Relaxed structures from a DFT study of Al(N(CH3)3) adsorbed on Mo(110)

They can include metastable forms and reference structures, such as a clean host or a free molecule. Learned potentials proposed many of the starting structures, and made any amorphous part.

A slab (AlC3H9Mo64N), relaxed in rev-vdW-DF2 with the first 32 atoms held:
78
Lattice="10.9074 0 0 -3.6358 10.2836 0 0 0 25" pbc="T T F"
Mo 0 0 6
Mo 2.727 0 6
Mo 5.454 0 6
Mo 8.181 0 6
Mo -0.909 2.571 6
Mo 1.818 2.571 6
Mo 4.545 2.571 6
Mo 7.272 2.571 6
Mo -1.818 5.142 6
Mo 0.909 5.142 6
Mo 3.636 5.142 6
Mo 6.363 5.142 6
Mo -2.727 7.713 6
Mo 0 7.713 6
Mo 2.727 7.713 6
Mo 5.454 7.713 6
Mo 0.909 1.285 8.226
Mo 3.636 1.285 8.226
Mo 6.363 1.285 8.226
Mo 9.089 1.285 8.226
Mo 0 3.856 8.226
Mo 2.727 3.856 8.226
Mo 5.454 3.856 8.226
Mo 8.181 3.856 8.226
Mo -0.909 6.427 8.226
Mo 1.818 6.427 8.226
Mo 4.545 6.427 8.226
Mo 7.272 6.427 8.226
Mo -1.818 8.998 8.226
Mo 0.909 8.998 8.226
Mo 3.636 8.998 8.226
Mo 6.363 8.998 8.226
Mo 1.818 2.571 10.45
Mo 3.649 5.161 10.434
Mo 7.258 10.264 10.433
Mo 5.445 0.006 10.47
Mo 8.173 0.002 10.465
Mo 4.551 2.57 10.462
Mo 7.272 2.571 10.458
Mo 9.992 2.572 10.462
Mo -1.809 5.135 10.47
Mo 0.906 5.147 10.463
Mo 6.37 5.14 10.465
Mo -2.722 7.706 10.465
Mo 0 7.713 10.458
Mo 2.722 7.719 10.465
Mo 5.454 7.712 10.459
Mo -0.906 10.277 10.461
Mo 0.862 1.221 12.573
Mo 6.353 1.29 12.614
Mo 9.067 1.3 12.614
Mo 5.476 3.842 12.613
Mo 2.771 3.92 12.577
Mo 8.192 3.852 12.613
Mo -0.902 6.419 12.613
Mo 1.797 6.444 12.614
Mo 4.546 6.428 12.595
Mo 7.259 6.436 12.608
Mo -1.797 8.982 12.613
Mo 0.901 9.007 12.613
Mo 3.648 8.99 12.608
Mo 6.362 8.997 12.595
Mo 3.632 1.289 12.668
Mo 0.007 3.852 12.669
Al 1.824 2.562 14.508
N 1.808 2.53 16.549
H 0.958 0.589 16.596
H 2.74 0.628 16.628
H -0.306 2.672 16.62
H 0.552 4.236 16.649
H 3.912 2.759 16.67
H 2.99 4.285 16.676
C 1.831 1.115 17.005
C 0.569 3.202 17.021
C 3.007 3.252 17.049
H 1.813 1.076 18.107
H 0.537 3.2 18.123
H 3.013 3.251 18.152

A slab (AlC3H9Mo64N), relaxed in rev-vdW-DF2 with the first 32 atoms held:
78
Lattice="10.9074 0 0 -3.6358 10.2836 0 0 0 25" pbc="T T F"
Mo 0 0 6
Mo 2.727 0 6
Mo 5.454 0 6
Mo 8.181 0 6
Mo -0.909 2.571 6
Mo 1.818 2.571 6
Mo 4.545 2.571 6
Mo 7.272 2.571 6
Mo -1.818 5.142 6
Mo 0.909 5.142 6
Mo 3.636 5.142 6
Mo 6.363 5.142 6
Mo -2.727 7.713 6
Mo 0 7.713 6
Mo 2.727 7.713 6
Mo 5.454 7.713 6
Mo 0.909 1.285 8.226
Mo 3.636 1.285 8.226
Mo 6.363 1.285 8.226
Mo 9.089 1.285 8.226
Mo 0 3.856 8.226
Mo 2.727 3.856 8.226
Mo 5.454 3.856 8.226
Mo 8.181 3.856 8.226
Mo -0.909 6.427 8.226
Mo 1.818 6.427 8.226
Mo 4.545 6.427 8.226
Mo 7.272 6.427 8.226
Mo -1.818 8.998 8.226
Mo 0.909 8.998 8.226
Mo 3.636 8.998 8.226
Mo 6.363 8.998 8.226
Mo 8.181 0.001 10.449
Mo -0.896 2.59 10.434
Mo 2.713 7.693 10.433
Mo 2.727 0 10.458
Mo 5.447 0.001 10.461
Mo 1.825 2.569 10.465
Mo 4.554 2.565 10.47
Mo 7.268 2.577 10.462
Mo 0.909 5.141 10.459
Mo 3.64 5.136 10.465
Mo 6.362 5.142 10.458
Mo 9.085 5.148 10.465
Mo -0.007 7.715 10.465
Mo 5.457 7.707 10.462
Mo 8.172 7.719 10.47
Mo -3.63 10.283 10.463
Mo 0.932 1.271 12.614
Mo 3.647 1.282 12.613
Mo 9.135 1.349 12.577
Mo 5.461 3.849 12.614
Mo 0 3.858 12.595
Mo 2.715 3.865 12.608
Mo 8.159 3.873 12.613
Mo -0.897 6.419 12.608
Mo 1.817 6.426 12.595
Mo 4.566 6.411 12.614
Mo 7.264 6.437 12.613
Mo 3.59 8.932 12.572
Mo -1.828 9.003 12.613
Mo 0.886 9.013 12.613
Mo 6.368 1.283 12.668
Mo 6.357 9.003 12.67
Al 8.172 0 14.508
N 4.488 10.259 16.548
H 6.1 0.606 16.598
H 4.947 8.191 16.618
H 2.699 9.122 16.571
H 9.677 1.409 16.699
H 8.029 2.088 16.672
H 6.362 9.276 16.671
C 5.333 9.134 17.027
C 3.08 10.066 16.985
C 8.648 1.268 17.058
H 5.32 9.099 18.13
H 3.03 10.043 18.086
H 8.631 1.271 18.161

A slab (AlC3H9Mo64N), relaxed in rev-vdW-DF2 with the first 32 atoms held:
78
Lattice="10.9074 0 0 -3.6358 10.2836 0 0 0 25" pbc="T T F"
Mo 0 0 6
Mo 2.727 0 6
Mo 5.454 0 6
Mo 8.181 0 6
Mo -0.909 2.571 6
Mo 1.818 2.571 6
Mo 4.545 2.571 6
Mo 7.272 2.571 6
Mo -1.818 5.142 6
Mo 0.909 5.142 6
Mo 3.636 5.142 6
Mo 6.363 5.142 6
Mo -2.727 7.713 6
Mo 0 7.713 6
Mo 2.727 7.713 6
Mo 5.454 7.713 6
Mo 0.909 1.285 8.226
Mo 3.636 1.285 8.226
Mo 6.363 1.285 8.226
Mo 9.089 1.285 8.226
Mo 0 3.856 8.226
Mo 2.727 3.856 8.226
Mo 5.454 3.856 8.226
Mo 8.181 3.856 8.226
Mo -0.909 6.427 8.226
Mo 1.818 6.427 8.226
Mo 4.545 6.427 8.226
Mo 7.272 6.427 8.226
Mo -1.818 8.998 8.226
Mo 0.909 8.998 8.226
Mo 3.636 8.998 8.226
Mo 6.363 8.998 8.226
Mo 1.804 2.552 10.434
Mo 3.636 5.142 10.45
Mo 5.467 7.732 10.434
Mo 0 0 10.459
Mo 5.454 0 10.458
Mo 8.176 0.006 10.465
Mo 4.548 2.565 10.462
Mo 7.263 2.577 10.47
Mo 9.991 2.573 10.465
Mo -1.818 5.142 10.458
Mo 0.902 5.143 10.462
Mo 6.369 5.141 10.462
Mo -2.72 7.711 10.465
Mo 0.009 7.707 10.47
Mo 2.724 7.719 10.462
Mo -0.905 10.278 10.465
Mo 0.908 1.284 12.595
Mo 3.657 1.269 12.613
Mo 6.355 1.295 12.613
Mo 9.101 1.277 12.608
Mo 2.68 3.792 12.573
Mo -0.023 3.871 12.614
Mo 8.171 3.861 12.614
Mo -0.898 6.423 12.613
Mo 7.294 6.413 12.613
Mo 4.589 6.492 12.576
Mo -1.83 9.007 12.608
Mo 0.916 8.99 12.613
Mo 3.614 9.015 12.614
Mo 6.363 8.999 12.595
Mo 5.449 3.861 12.67
Mo 1.824 6.424 12.668
Al 3.637 5.137 14.508
N 3.603 5.15 16.549
H 2.963 3.132 16.636
H 1.485 5.067 16.598
H 2.171 6.714 16.597
H 4.588 7.024 16.644
H 4.731 3.36 16.68
H 5.669 5.606 16.683
C 3.771 3.757 17.038
C 2.294 5.697 16.994
C 4.712 6.008 17.042
H 3.747 3.741 18.141
H 2.251 5.717 18.096
H 4.705 6.032 18.145

A slab (AlC3H9Mo64N), relaxed in rev-vdW-DF2 with the first 32 atoms held:
78
Lattice="10.9074 0 0 -3.6358 10.2836 0 0 0 25" pbc="T T F"
Mo 0 0 6
Mo 2.727 0 6
Mo 5.454 0 6
Mo 8.181 0 6
Mo -0.909 2.571 6
Mo 1.818 2.571 6
Mo 4.545 2.571 6
Mo 7.272 2.571 6
Mo -1.818 5.142 6
Mo 0.909 5.142 6
Mo 3.636 5.142 6
Mo 6.363 5.142 6
Mo -2.727 7.713 6
Mo 0 7.713 6
Mo 2.727 7.713 6
Mo 5.454 7.713 6
Mo 0.909 1.285 8.226
Mo 3.636 1.285 8.226
Mo 6.363 1.285 8.226
Mo 9.089 1.285 8.226
Mo 0 3.856 8.226
Mo 2.727 3.856 8.226
Mo 5.454 3.856 8.226
Mo 8.181 3.856 8.226
Mo -0.909 6.427 8.226
Mo 1.818 6.427 8.226
Mo 4.545 6.427 8.226
Mo 7.272 6.427 8.226
Mo -1.818 8.998 8.226
Mo 0.909 8.998 8.226
Mo 3.636 8.998 8.226
Mo 6.363 8.998 8.226
Mo 2.74 0.019 10.434
Mo 6.349 5.123 10.434
Mo -2.726 7.713 10.45
Mo 10.904 0.006 10.462
Mo -0.909 2.571 10.458
Mo 1.813 2.577 10.465
Mo 4.545 2.571 10.459
Mo 7.276 2.565 10.465
Mo -1.815 5.136 10.462
Mo 0.9 5.148 10.47
Mo 3.628 5.144 10.465
Mo 0.007 7.712 10.462
Mo 2.727 7.713 10.458
Mo 5.447 7.714 10.462
Mo 1.825 10.282 10.465
Mo 4.554 10.277 10.47
Mo 0.888 1.302 12.614
Mo 3.637 1.287 12.595
Mo 6.351 1.294 12.608
Mo 9.097 1.277 12.613
Mo 2.739 3.848 12.608
Mo 8.202 3.84 12.613
Mo -0.008 3.865 12.613
Mo 5.453 3.855 12.595
Mo 1.808 6.432 12.614
Mo 4.522 6.442 12.614
Mo 7.225 6.363 12.574
Mo 0.932 8.984 12.613
Mo 3.647 8.994 12.613
Mo -1.773 9.063 12.575
Mo -0.914 6.432 12.669
Mo 6.369 8.994 12.668
Al -2.723 7.707 14.508
N 8.159 7.722 16.549
H 7.365 5.759 16.638
H 6.042 7.804 16.605
H 6.854 9.392 16.602
H -1.618 9.513 16.637
H -1.763 5.849 16.675
H -0.653 8.015 16.676
C 8.22 6.32 17.037
C 6.898 8.368 16.998
C -1.574 8.491 17.037
H 8.199 6.306 18.14
H 6.86 8.39 18.1
H -1.576 8.517 18.14

A slab (AlC3H9Mo64N), relaxed in rev-vdW-DF2 with the first 32 atoms held:
78
Lattice="10.9074 0 0 -3.6358 10.2836 0 0 0 25" pbc="T T F"
Mo 0 0 6
Mo 2.727 0 6
Mo 5.454 0 6
Mo 8.181 0 6
Mo -0.909 2.571 6
Mo 1.818 2.571 6
Mo 4.545 2.571 6
Mo 7.272 2.571 6
Mo -1.818 5.142 6
Mo 0.909 5.142 6
Mo 3.636 5.142 6
Mo 6.363 5.142 6
Mo -2.727 7.713 6
Mo 0 7.713 6
Mo 2.727 7.713 6
Mo 5.454 7.713 6
Mo 0.909 1.285 8.226
Mo 3.636 1.285 8.226
Mo 6.363 1.285 8.226
Mo 9.089 1.285 8.226
Mo 0 3.856 8.226
Mo 2.727 3.856 8.226
Mo 5.454 3.856 8.226
Mo 8.181 3.856 8.226
Mo -0.909 6.427 8.226
Mo 1.818 6.427 8.226
Mo 4.545 6.427 8.226
Mo 7.272 6.427 8.226
Mo -1.818 8.998 8.226
Mo 0.909 8.998 8.226
Mo 3.636 8.998 8.226
Mo 6.363 8.998 8.226
Mo 9.985 2.552 10.434
Mo 0.909 5.142 10.449
Mo 2.74 7.732 10.434
Mo 2.727 0 10.458
Mo 5.449 0.006 10.465
Mo 8.18 0 10.459
Mo 1.821 2.565 10.462
Mo 4.536 2.577 10.47
Mo 7.264 2.573 10.465
Mo 3.643 5.141 10.462
Mo 6.363 5.142 10.458
Mo 9.083 5.143 10.462
Mo -2.718 7.707 10.47
Mo -0.003 7.719 10.462
Mo 5.461 7.711 10.465
Mo -3.631 10.278 10.465
Mo 0.931 1.269 12.614
Mo 3.628 1.295 12.613
Mo 6.375 1.277 12.608
Mo 9.089 1.284 12.595
Mo -0.046 3.792 12.574
Mo 5.444 3.861 12.614
Mo 8.158 3.871 12.614
Mo 4.568 6.413 12.613
Mo 7.283 6.423 12.613
Mo 1.863 6.491 12.575
Mo -1.811 8.991 12.614
Mo 0.888 9.015 12.613
Mo 3.636 8.999 12.595
Mo 6.35 9.007 12.608
Mo 2.722 3.862 12.669
Mo -0.902 6.425 12.669
Al 0.908 5.139 14.508
N 0.925 5.164 16.549
H 2.421 3.666 16.643
H 2.843 6.064 16.614
H -0.811 6.376 16.637
H 1.479 7.21 16.61
H 0.745 3.056 16.665
H -1.12 4.62 16.664
C 1.411 3.847 17.035
C -0.457 5.415 17.032
C 1.834 6.249 17.005
H 1.43 3.838 18.138
H -0.471 5.434 18.135
H 1.856 6.279 18.107
